Relaxed crystal structures

Cu2NiSiO5 (C2/c), relaxed in r2SCAN+U:
{"group": "C2/c", "cell": {"a": 7.487, "b": 7.896, "c": 7.603, "beta": 114.49}, "sites": [["Cu", "8f", 0.167, 0.2855, 0.3116], ["Ni", "4a", 0, 0, 0], ["Si", "4e", 0, 0.636, 0.25], ["O", "4e", 0, 0.1002, 0.25], ["O", "8f", 0.0578, 0.243, 0.6062], ["O", "8f", 0.1916, 0.4827, 0.8694]]}

Cu2CoSiO5 (C2/m), relaxed in r2SCAN+U:
{"group": "C2/m", "cell": {"a": 9.743, "b": 6.035, "c": 7.998, "beta": 115.24}, "sites": [["Cu", "4e", 0.25, 0.25, 0], ["Co", "4i", 0.0983, 0, 0.2022], ["Cu", "4h", 0, 0.2556, 0.5], ["Si", "4i", 0.2839, 0, 0.6613], ["O", "4i", 0.1187, 0, 0.4704], ["O", "4i", 0.1201, 0, 0.9458], ["O", "4i", 0.4224, 0, 0.5975], ["O", "8j", 0.2832, 0.222, 0.7735]]}
